Relaxed point defects in SrWO4 (I41/a)

Each is one defect in a periodic cell, named by the atoms that it adds and removes. Nearby atoms may have rearranged, and its site needn't be the most stable one. Unless it was free, the lattice is the bulk crystal's, which may come from another functional.

N in place of one O atom (NO39Sr10W10, charge +1), loosely relaxed in r2SCAN:
60
Lattice="-8.1479 -2.716 5.9669 -8.1479 -2.716 -5.9669 2.716 -8.1479 5.9669" pbc="T T T"
O -6.21 -2.764 -3.513
O -7.497 -5.326 -2.526
Sr -5.592 -6.661 -1.521
W -8.172 -4.06 -1.461
O -6.849 -8.732 -0.503
O -9.42 -4.877 -0.471
O -3.94 -4.949 -0.51
O -6.795 -3.375 -0.543
O -3.748 -7.788 0.328
O -4.039 -2.159 0.45
O -9.408 -7.568 0.535
O -12.292 -6.043 0.466
O -6.859 -6.041 0.546
O -1.416 -0.662 0.556
Sr -5.381 -4.16 1.406
Sr -5.498 -9.545 1.537
Sr -10.866 -9.449 1.498
W -2.641 -6.866 1.456
W -13.588 -6.764 1.47
W -8.143 -6.796 1.539
Sr -10.819 -4.117 1.501
W -2.795 -1.362 1.462
O -8.993 -10.932 2.429
O -3.466 -5.589 2.392
O -7.358 -8.062 2.529
O -1.862 -8.089 2.486
O -12.821 -8.008 2.497
O -8.901 -5.496 2.508
O -2.194 -2.655 2.543
N -7.008 -2.469 2.743
O -5.615 -2.271 3.141
O -4.622 -8.057 3.421
O -6.235 -10.916 3.546
O -10.033 -8.039 3.461
O -11.628 -5.513 3.498
O -6.154 -5.492 3.475
O -0.742 -5.519 3.487
O -11.781 -10.584 3.638
W -5.408 -6.804 4.439
W 0.061 -6.805 4.448
Sr -8.112 -9.528 4.466
Sr -2.715 -9.514 4.457
W -10.859 -6.812 4.463
Sr -8.143 -4.126 4.526
Sr -2.643 -4.146 4.522
W -11.176 -11.923 4.64
O -9.54 -11.638 5.257
O -6.674 -7.592 5.431
O -1.196 -7.6 5.443
O -4.112 -6.059 5.424
O -9.602 -6.069 5.493
O -12.264 -12.99 5.574
O -9.468 -8.847 6.49
O -4.093 -8.711 6.526
O -6.694 -4.875 6.461
O -6.497 -10.415 6.593
Sr -8.142 -6.796 7.437
W -5.311 -9.473 7.561
O -6.179 -8.159 8.421
O -7.246 -10.755 9.411

N in place of one O atom (NO39Sr10W10, charge +3), loosely relaxed in r2SCAN:
60
Lattice="-8.1479 -2.716 5.9669 -8.1479 -2.716 -5.9669 2.716 -8.1479 5.9669" pbc="T T T"
O -6.2 -2.783 -3.524
O -7.342 -5.245 -2.531
W -8.149 -4.051 -1.468
Sr -5.403 -6.741 -1.406
O -6.865 -8.869 -0.796
O -9.402 -4.9 -0.513
O -3.917 -4.883 -0.484
O -6.875 -3.307 -0.452
O -3.995 -2.115 0.444
O -3.758 -7.678 0.549
O -12.375 -6.218 0.491
O -1.39 -0.639 0.518
O -6.774 -6.116 0.64
O -9.237 -7.609 0.707
Sr -10.937 -4.358 1.435
Sr -5.357 -4.078 1.418
Sr -5.452 -9.552 1.473
Sr -10.809 -9.414 1.521
W -2.763 -1.303 1.452
W -13.647 -6.891 1.551
W -2.587 -6.799 1.572
Sr -0.239 -3.867 1.58
W -8.036 -6.78 1.71
O -8.95 -10.844 2.386
O -3.421 -5.476 2.433
O -8.86 -5.43 2.538
O -12.781 -8.09 2.553
O -2.099 -2.549 2.552
O -1.601 -7.878 2.686
O -7.149 -7.926 2.853
O -4.448 -8.015 3.277
O -4.935 -2.619 3.425
O -10.001 -8.023 3.474
O -11.633 -5.52 3.502
O -6.157 -5.518 3.493
O -11.66 -10.875 3.577
O -6.211 -10.857 3.598
O -0.821 -5.324 3.582
W -0.049 -6.781 4.21
W -5.463 -6.958 4.274
Sr -8.294 -9.633 4.45
Sr -2.668 -9.558 4.449
W -10.95 -12.204 4.528
W -10.832 -6.791 4.476
Sr -2.833 -4.024 4.466
Sr -8.089 -4.129 4.57
O -1.128 -7.576 5.36
O -4.254 -6.294 5.366
O -12.258 -13.008 5.455
O -9.529 -11.607 5.46
O -6.473 -8.047 5.538
O -9.559 -6.005 5.457
O -9.481 -8.744 6.532
O -6.728 -5.009 6.503
O -6.694 -10.481 6.749
O -3.948 -8.833 6.771
W -5.663 -8.861 7.099
N -6.061 -10.621 8.051
O -6.259 -7.827 8.369
O -7.081 -10.693 9.033

N in place of one O atom (NO39Sr10W10, atomic moments summing to 0.7 μB), loosely relaxed in r2SCAN:
60
Lattice="-8.1479 -2.716 5.9669 -8.1479 -2.716 -5.9669 2.716 -8.1479 5.9669" pbc="T T T"
O -6.198 -2.796 -3.476
O -7.385 -5.35 -2.476
Sr -5.44 -6.788 -1.492
W -8.14 -4.064 -1.486
O -6.851 -8.743 -0.499
O -3.987 -4.852 -0.5
O -9.416 -4.829 -0.488
O -6.841 -3.311 -0.512
O -3.989 -7.563 0.498
O -9.417 -7.545 0.523
O -12.288 -6.012 0.515
O -6.858 -6.029 0.518
O -3.988 -2.132 0.512
O -1.43 -0.585 0.528
Sr -10.85 -9.492 1.5
Sr -5.425 -9.498 1.507
W -13.569 -6.786 1.501
W -8.138 -6.783 1.515
W -2.711 -6.795 1.492
Sr -10.863 -4.073 1.504
Sr -5.416 -4.091 1.494
W -2.719 -1.354 1.505
O -8.93 -10.946 2.497
O -12.79 -8.05 2.5
O -7.376 -8.073 2.497
O -1.945 -8.075 2.481
O -8.9 -5.489 2.496
O -3.472 -5.511 2.481
N -7.355 -2.556 2.531
O -1.953 -2.628 2.501
O -11.68 -11.015 3.453
O -6.197 -10.928 3.499
O -10.081 -8.072 3.494
O -4.644 -8.06 3.494
O -11.622 -5.508 3.496
O -6.204 -5.538 3.507
O -0.771 -5.515 3.504
O -4.664 -2.674 3.506
W -10.874 -12.252 4.481
Sr -8.143 -9.513 4.484
Sr -2.702 -9.503 4.487
W -10.859 -6.794 4.481
W -5.417 -6.798 4.502
W 0.008 -6.793 4.488
Sr -8.146 -4.086 4.522
Sr -2.703 -4.074 4.488
O -9.597 -11.451 5.442
O -12.118 -13.018 5.514
O -6.687 -7.591 5.493
O -1.264 -7.559 5.49
O -9.586 -6.029 5.478
O -4.14 -5.998 5.471
O -6.676 -10.304 6.5
O -9.571 -8.749 6.475
O -4.118 -8.665 6.453
O -6.693 -4.863 6.485
W -5.434 -9.408 7.432
Sr -8.16 -6.783 7.472
O -6.224 -8.141 8.437
O -7.391 -10.8 9.47

N in place of one O atom (NO39Sr10W10, charge +2, atomic moments summing to 0.7 μB), loosely relaxed in r2SCAN:
60
Lattice="-8.1479 -2.716 5.9669 -8.1479 -2.716 -5.9669 2.716 -8.1479 5.9669" pbc="T T T"
O -6.207 -2.774 -3.477
O -7.346 -5.271 -2.513
Sr -5.452 -6.762 -1.496
W -8.153 -4.04 -1.493
O -6.907 -8.799 -0.754
O -9.396 -4.889 -0.525
O -3.991 -4.865 -0.532
O -6.883 -3.297 -0.469
O -3.988 -2.142 0.45
O -12.336 -6.08 0.525
O -6.813 -6.115 0.533
O -1.381 -0.654 0.523
O -3.763 -7.674 0.626
O -9.418 -7.547 0.573
Sr -10.834 -4.213 1.41
Sr -5.389 -4.137 1.431
Sr -10.828 -9.487 1.517
Sr -5.459 -9.519 1.487
W -8.12 -6.805 1.546
W -2.742 -1.34 1.456
W -13.589 -6.818 1.558
W -2.558 -6.775 1.575
O -8.967 -10.906 2.397
O -12.762 -8.068 2.537
O -8.832 -5.465 2.499
O -3.432 -5.501 2.461
O -2.069 -2.599 2.531
O -7.333 -8.073 2.552
O -1.481 -7.843 2.647
O -4.928 -2.654 3.426
O -6.222 -10.919 3.484
O -4.52 -8.085 3.478
O -10.066 -8.039 3.454
O -11.619 -5.494 3.46
O -11.713 -10.913 3.551
O -6.139 -5.605 3.558
O -0.87 -5.319 3.571
W -0.029 -6.746 4.189
Sr -8.249 -9.571 4.395
W -10.87 -6.791 4.449
W -10.953 -12.22 4.505
Sr -2.665 -9.564 4.475
W -5.331 -6.875 4.5
Sr -2.796 -4.002 4.506
Sr -8.043 -4.2 4.587
O -1.098 -7.578 5.318
O -9.552 -11.563 5.416
O -4.035 -6.116 5.43
O -9.592 -6.027 5.442
O -12.222 -13.007 5.494
O -6.478 -7.78 5.65
O -6.828 -10.347 6.302
O -9.549 -8.683 6.464
O -6.649 -4.951 6.505
O -4.101 -8.861 6.666
W -5.787 -9.16 7.138
Sr -8.314 -6.601 7.497
O -6.531 -8.097 8.374
N -5.671 -10.551 8.626
O -6.882 -10.743 9.238

N in place of one O atom (NO111Sr28W28, charge -1), loosely relaxed in r2SCAN:
168
Lattice="0 -5.432 -11.9339 -2.716 13.5799 -5.9669 13.5799 -2.716 5.9669" pbc="T T T"
O 0.753 5.495 -15.442
O -0.766 8.075 -15.431
O -1.952 5.497 -14.42
O 3.467 5.498 -14.438
Sr -0.006 4.077 -13.429
W 2.714 6.78 -13.438
O -1.393 7.522 -12.468
O 4.011 7.537 -12.459
O 1.43 0.585 -12.447
O 3.989 2.126 -12.446
O 1.441 6.007 -12.446
O 6.864 6.017 -12.447
O 1.478 8.716 -11.474
O -1.409 10.345 -11.473
O 1.436 -2.128 -11.44
O 3.995 -0.59 -11.441
O 1.432 3.291 -11.441
O 6.854 3.315 -11.429
O -1.441 4.824 -11.428
O 3.994 4.838 -11.44
O 9.419 4.846 -11.435
W 2.717 -1.361 -10.451
W 2.711 4.069 -10.455
Sr 0.004 -4.085 -10.448
Sr -0.004 1.347 -10.443
Sr 5.429 1.361 -10.448
W 8.146 4.07 -10.444
Sr -0.024 6.834 -10.426
Sr 5.446 6.778 -10.443
O 3.487 -2.64 -9.462
O 8.913 -2.646 -9.46
O 1.952 -0.077 -9.465
O 7.375 -0.086 -9.458
O 3.483 2.793 -9.462
O 8.914 2.785 -9.461
O 1.944 5.342 -9.462
O 3.538 8.22 -9.476
O 7.389 5.347 -9.442
N -1.767 8.455 -9.29
O 4.66 -5.522 -8.462
O 11.626 -2.651 -8.454
O 0.774 -2.632 -8.469
O 6.205 -2.645 -8.467
O 4.666 -0.079 -8.462
O 10.093 -0.088 -8.455
O 0.768 2.778 -8.455
O 6.202 2.788 -8.451
O -0.776 5.325 -8.458
O 4.664 5.346 -8.457
O 10.109 5.341 -8.45
O 0.879 8.214 -8.522
O 6.225 8.209 -8.442
O -0.726 10.938 -8.424
W -0.099 9.45 -7.623
Sr 8.144 -4.087 -7.471
W 0.01 -1.37 -7.452
W 5.441 -1.36 -7.478
W 10.862 -1.368 -7.466
Sr 2.72 1.359 -7.466
Sr 8.154 1.354 -7.463
W -0.003 4.057 -7.464
W 5.436 4.073 -7.463
W 10.871 4.061 -7.452
Sr 2.707 6.803 -7.481
W 5.443 9.491 -7.466
Sr 2.701 -4.07 -7.44
Sr 8.203 6.761 -7.41
O 1.185 10.17 -6.583
O 12.143 -6.021 -6.476
O 4.165 -2.124 -6.49
O 9.583 -2.138 -6.477
O 1.281 -0.555 -6.488
O 6.72 -0.594 -6.483
O 12.144 -0.603 -6.478
O 4.155 3.304 -6.477
O 9.592 3.27 -6.478
O 1.28 4.833 -6.484
O 6.716 4.837 -6.472
O -1.266 8.716 -6.467
O 4.159 8.727 -6.479
O 9.589 -4.855 -5.47
O 6.727 -3.317 -5.487
O 12.144 -3.317 -5.465
O 4.164 0.596 -5.479
O 9.582 0.572 -5.467
O 1.28 2.139 -5.475
O 6.718 2.125 -5.47
O -1.286 6 -5.473
O 4.151 6.016 -5.48
O 1.293 7.514 -5.456
O 6.712 7.55 -5.466
O 9.663 5.921 -5.405
O -1.319 11.465 -5.449
W 5.451 -4.094 -4.495
W 10.868 -4.092 -4.474
Sr 2.705 -1.359 -4.497
Sr 8.142 -1.369 -4.48
W 10.86 1.342 -4.473
W -0.004 1.371 -4.488
W 5.438 1.359 -4.479
Sr 2.715 4.078 -4.487
Sr 8.183 4.095 -4.478
W -0.008 6.773 -4.484
W 5.422 6.79 -4.484
Sr 2.664 9.496 -4.527
Sr 8.173 9.477 -4.467
W -0.019 12.216 -4.487
W 10.926 6.825 -4.431
O 11.634 -5.374 -3.489
O 4.684 -2.791 -3.542
O 10.095 -2.81 -3.491
O 0.769 0.108 -3.491
O 6.199 0.07 -3.494
O 11.629 0.056 -3.488
O 4.664 2.643 -3.497
O 10.091 2.62 -3.483
O 0.761 5.495 -3.49
O 6.183 5.508 -3.495
O -0.771 8.055 -3.488
O 4.641 8.071 -3.504
O 10.067 8.113 -3.462
O 6.192 10.936 -3.5
O 7.389 -2.808 -2.488
O 12.811 -2.816 -2.482
O 3.495 0.103 -2.501
O 8.917 0.065 -2.49
O 7.37 2.622 -2.493
O 1.948 2.651 -2.488
O 3.48 5.509 -2.488
O 1.94 8.068 -2.49
O 7.342 8.066 -2.478
O 8.864 5.484 -2.444
Sr 5.38 -1.413 -1.519
Sr 10.863 -1.376 -1.495
W 8.137 1.342 -1.503
W 2.716 1.366 -1.504
Sr -0.003 4.068 -1.499
Sr 5.44 4.073 -1.502
Sr 10.872 4.115 -1.524
W 2.709 6.79 -1.502
W 8.128 6.795 -1.485
Sr 5.418 9.505 -1.509
Sr 10.86 9.489 -1.516
O 12.291 -4.844 -0.516
O 9.428 -3.314 -0.502
O 1.439 0.593 -0.515
O 6.854 0.57 -0.519
O 12.298 0.569 -0.505
O 3.994 2.131 -0.507
O 9.41 2.116 -0.511
O 6.848 6.027 -0.491
O 9.406 7.556 -0.488
O 6.848 -2.142 0.485
O 12.296 -2.129 0.5
O 3.984 -0.618 0.476
O 9.416 -0.601 0.489
O 6.861 3.294 0.495
O 9.422 4.834 0.503
W 8.134 -1.375 1.471
Sr 5.421 1.338 1.476
Sr 10.853 1.354 1.472
W 8.142 4.065 1.485
Sr 10.875 6.78 1.471
O 7.373 -0.091 2.462
O 12.802 -0.069 2.472
O 11.626 -2.628 3.477
O 10.089 -0.078 3.477
W 10.86 -1.356 4.47
